Relaxed surfaces of WS4B2 (P-3m1)

Miller indices refer to the conventional cell with roughly a = 3.1 Å, c = 26.1 Å. A slab's termination, or an adsorbate's site, needn't be the most stable one. Unless it was free, the lattice is the bulk crystal's, which may come from another functional.

A (0001) slab (4 B, 8 S and 2 W atoms), relaxed in r2SCAN+rVV10:
14
Lattice="3.1083 0 0 -1.5542 2.6919 0 0 0 37.4093" pbc="T T F"
S 0 1.795 7.37
B 0 0 8.192
B 0 0 9.888
S 1.554 0.897 10.71
S 0 1.795 13.971
W 1.554 0.897 15.555
S 0 1.795 17.14
S 1.554 0.897 20.27
W 0 1.795 21.854
S 1.554 0.897 23.439
S 0 1.795 26.7
B 0 0 27.521
B 0 0 29.217
S 1.554 0.897 30.039

A (0001) slab (4 B, 8 S and 2 W atoms), relaxed in r2SCAN+rVV10:
14
Lattice="3.1083 0 0 -1.5542 2.6919 0 0 0 37.7706" pbc="T T F"
S 1.554 0.897 7.37
W 0 1.795 8.955
S 1.554 0.897 10.539
S 0 1.795 13.8
B 0 0 14.621
B 0 0 16.317
S 1.554 0.897 17.14
S 0 1.795 20.631
B 0 0 21.453
B 0 0 23.149
S 1.554 0.897 23.971
S 0 1.795 27.232
W 1.554 0.897 28.816
S 0 1.795 30.401
